Relaxed structures from a DFT study of the gas-phase ligand exchange TiBr4 + Al(N(CH3)2)3 → Ti(N(CH3)2)Br3 + Al(N(CH3)2)2Br

They can include metastable forms and fragments. Learned potentials proposed many of the starting structures.

A free molecule (3 Br, 2 C, 6 H, 1 N and 1 Ti atoms, singlet), relaxed in ωB97X-D3(BJ):
13
pbc="F F F"
Ti -0.939 1.338 -0.264
Br 0.063 2.503 -2.04
Br -1.093 2.67 1.639
Br -3.043 0.515 -0.901
C 0.274 -0.984 -1.001
H -0.269 -0.608 -1.882
H -0.127 -1.984 -0.761
H 1.34 -1.066 -1.274
N 0.108 -0.084 0.134
C 0.787 -0.493 1.35
H 1.874 -0.571 1.172
H 0.61 0.24 2.147
H 0.415 -1.478 1.682

The products' complex (1 Al, 4 Br, 6 C, 18 H, 3 N and 1 Ti atoms, singlet), relaxed in ωB97X-D3(BJ):
33
pbc="F F F"
Ti -1.695 1.767 -0.549
Br -3.521 1.744 0.852
Br -1.573 -1.162 2.367
Br -2.597 1.872 -2.752
Br -1.003 4.045 -0.647
Al -0.204 -0.493 0.661
C -0.424 -0.494 -2.137
H -1.037 -0.415 -3.046
H 0.04 -1.492 -2.094
H 0.376 0.255 -2.216
N -1.258 -0.262 -0.939
C -2.454 -1.128 -1.031
H -3.039 -0.874 -1.928
H -3.082 -1.009 -0.142
H -2.141 -2.185 -1.093
C 1.273 1.833 0.136
H 1.339 1.57 -0.929
H 2.098 1.333 0.667
H 1.396 2.923 0.213
N -0.028 1.427 0.708
C -0.155 2.037 2.05
H -0.137 3.135 1.97
H 0.685 1.709 2.686
H -1.09 1.723 2.526
C 2.369 -1.325 -0.411
H 2.512 -2.245 -1.013
H 3.336 -1.118 0.091
H 2.191 -0.503 -1.117
N 1.29 -1.472 0.545
C 1.572 -2.571 1.456
H 0.763 -2.697 2.188
H 1.688 -3.528 0.911
H 2.512 -2.399 2.017

An intermediate (1 Al, 4 Br, 6 C, 18 H, 3 N and 1 Ti atoms, singlet), relaxed in ωB97X-D3(BJ):
33
pbc="F F F"
Ti 0.676 1.438 -2.533
Br -1.781 1.522 -1.472
Br 0.203 3.626 -3.249
Br 0.052 -0.234 -4
Br 2.964 1.559 -3.087
Al -0.612 0.056 -0.013
C 0.007 -2.723 0.016
H -0.666 -3.461 0.498
H 0.614 -3.279 -0.728
H 0.696 -2.363 0.797
N -0.729 -1.633 -0.59
C -1.694 -2.12 -1.555
H -1.203 -2.689 -2.369
H -2.241 -1.289 -2.023
H -2.44 -2.794 -1.087
C -1.12 1.79 2.231
H -0.37 2.078 2.996
H -1.092 2.547 1.432
H -2.116 1.87 2.71
N -0.894 0.461 1.705
C -1.116 -0.564 2.707
H -1.026 -1.569 2.27
H -2.128 -0.489 3.151
H -0.39 -0.493 3.543
C 2.142 -0.163 -0.446
H 2.116 -0.513 0.6
H 1.965 -1.017 -1.112
H 3.136 0.257 -0.655
N 1.092 0.856 -0.65
C 1.428 2.095 0.086
H 1.457 1.891 1.167
H 2.405 2.482 -0.242
H 0.663 2.864 -0.095
